Relaxed surfaces of Ba3Sr4O7 (R-3m)

Miller indices refer to the conventional cell with roughly a = 3.8 Å, c = 64.3 Å. A slab's termination, or an adsorbate's site, needn't be the most stable one. Unless it was free, the lattice is the bulk crystal's, which may come from another functional.

A (0 1 -1 14) slab (12 Ba, 28 O and 16 Sr atoms), relaxed in r2SCAN:
56
Lattice="3.7564 0 0 0 26.4085 0 0 0 23.9796" pbc="T T F"
Ba 1.878 2.042 7.906
Ba 1.878 13.234 7.909
Ba 1.878 20.832 7.885
O 0 0.015 8.065
Sr 1.878 9.378 8.125
O 0 11.226 8.107
O 0 15.177 8.137
Sr 1.878 16.983 8.095
O 0 18.825 8.081
O 0 22.776 8.108
Sr 1.878 24.583 8.065
O 0 3.971 8.175
Sr 1.878 5.765 8.18
O 0 7.567 8.218
O 1.878 24.506 10.53
Ba 0 0.117 10.632
O 1.878 2.095 10.584
O 1.878 9.333 10.589
O 1.878 13.327 10.605
Sr 0 15.113 10.633
O 1.878 16.918 10.557
O 1.878 20.917 10.575
Sr 0 22.703 10.606
Sr 0 3.887 10.681
O 1.878 5.727 10.677
Sr 0 7.547 10.695
Ba 0 11.366 10.682
Ba 0 18.951 10.66
Sr 1.878 2.03 13.285
O 0 3.85 13.302
Sr 1.878 5.69 13.299
Ba 1.878 9.46 13.347
Ba 1.878 17.035 13.32
Sr 1.878 20.873 13.347
Ba 1.878 24.62 13.298
O 0 0.244 13.391
O 0 7.483 13.396
O 0 11.479 13.45
Sr 1.878 13.283 13.374
O 0 15.069 13.404
O 0 19.067 13.422
O 0 22.658 13.375
O 1.878 2.011 15.762
Sr 0 3.812 15.799
O 1.878 5.606 15.804
O 1.878 20.809 15.843
Sr 0 0.199 15.855
O 1.878 9.562 15.915
Sr 0 11.402 15.915
O 1.878 13.21 15.871
O 1.878 17.161 15.899
Sr 0 19.002 15.884
O 1.878 24.76 15.873
Ba 0 7.536 16.074
Ba 0 15.154 16.095
Ba 0 22.752 16.071

A (0 1 -1 11) slab (24 Ba, 56 O and 32 Sr atoms), relaxed in r2SCAN:
112
Lattice="7.5129 0 0 1.8782 24.6824 0 0 0 27.1922" pbc="T T F"
Ba 1.879 24.048 7.547
O 3.537 22.409 8.151
O 7.734 22.409 8.15
Sr 5.635 20.905 8.362
Sr 1.879 20.633 8.499
Ba 5.636 17.131 8.637
Ba 1.879 17.043 8.66
O 3.806 18.959 8.688
O 7.465 18.959 8.688
O 3.741 15.105 9.083
O 7.529 15.105 9.083
Sr 1.878 13.305 9.291
Sr 5.635 13.323 9.282
O 3.757 11.53 9.572
O 7.513 11.53 9.571
Sr 1.879 9.755 9.713
Sr 5.634 9.762 9.712
Ba 1.877 6.046 9.808
Ba 5.637 6.049 9.808
O 7.513 0.431 9.943
O 3.757 7.982 9.886
O 7.513 7.978 9.887
O 3.756 4.05 10.154
O 7.513 4.075 10.174
Sr 1.897 2.239 10.344
Sr 5.615 2.24 10.344
Ba 3.799 23.205 10.601
Ba 7.471 23.205 10.601
O 3.756 0.526 10.681
O 5.635 21.166 10.82
O 1.879 21.081 10.963
Sr 3.771 19.321 11.168
Sr 7.499 19.321 11.168
O 1.879 17.491 11.311
O 5.635 17.512 11.422
Ba 3.756 15.569 11.605
Ba 7.515 15.569 11.605
O 5.635 13.545 11.74
O 1.879 13.547 11.763
Sr 3.758 11.791 12.035
Sr 7.512 11.79 12.035
O 1.876 9.978 12.199
O 5.637 9.981 12.203
Sr 3.757 8.16 12.386
Sr 7.513 8.158 12.386
O 1.889 6.363 12.472
O 5.624 6.363 12.471
Ba 3.757 4.407 12.716
Ba 7.513 4.404 12.721
O 1.837 2.375 12.812
O 5.675 2.375 12.812
Sr 3.756 0.622 13.149
Sr 7.513 0.608 13.246
O 3.719 23.54 13.398
O 7.55 23.54 13.398
Ba 1.878 21.522 13.585
Ba 5.635 21.554 13.607
O 3.794 19.536 13.794
O 7.476 19.536 13.794
Sr 5.635 17.786 13.946
Sr 1.878 17.772 14.043
O 3.798 16.019 14.38
O 7.473 16.019 14.381
Ba 1.878 13.986 14.476
Ba 5.635 13.99 14.471
O 3.746 12.031 14.721
O 7.524 12.031 14.722
Sr 1.878 10.233 14.806
Sr 5.635 10.235 14.807
O 3.758 8.415 14.993
O 7.511 8.413 14.989
Sr 1.877 6.603 15.157
Sr 5.635 6.603 15.157
O 3.756 4.846 15.429
O 7.513 4.849 15.452
Ba 1.879 2.824 15.588
Ba 5.633 2.824 15.588
O 7.512 0.881 15.77
O 3.756 0.903 15.881
Sr 3.741 23.755 16.024
Sr 7.527 23.755 16.025
O 5.634 21.995 16.229
O 1.878 21.91 16.372
O 1.878 17.867 16.511
Ba 3.714 19.871 16.591
Ba 7.555 19.871 16.591
Sr 3.738 16.154 16.848
Sr 7.533 16.154 16.848
O 1.879 14.343 17.038
O 5.635 14.319 17.018
O 5.635 17.963 17.249
O 1.878 10.412 17.306
O 5.635 10.416 17.305
Ba 3.757 12.347 17.384
Ba 7.511 12.345 17.385
Sr 3.756 8.638 17.48
Sr 7.513 8.632 17.48
O 1.878 6.863 17.621
O 5.634 6.864 17.622
Sr 3.756 5.089 17.902
Sr 7.513 5.071 17.91
O 1.894 3.289 18.11
O 5.618 3.289 18.109
Ba 3.755 1.351 18.532
O 3.707 24.117 18.505
O 7.56 24.117 18.505
Ba 7.512 1.262 18.555
Sr 5.634 22.443 18.693
Sr 1.878 22.171 18.831
O 3.975 20.667 19.042
O 7.292 20.667 19.042
Ba 5.634 19.028 19.645
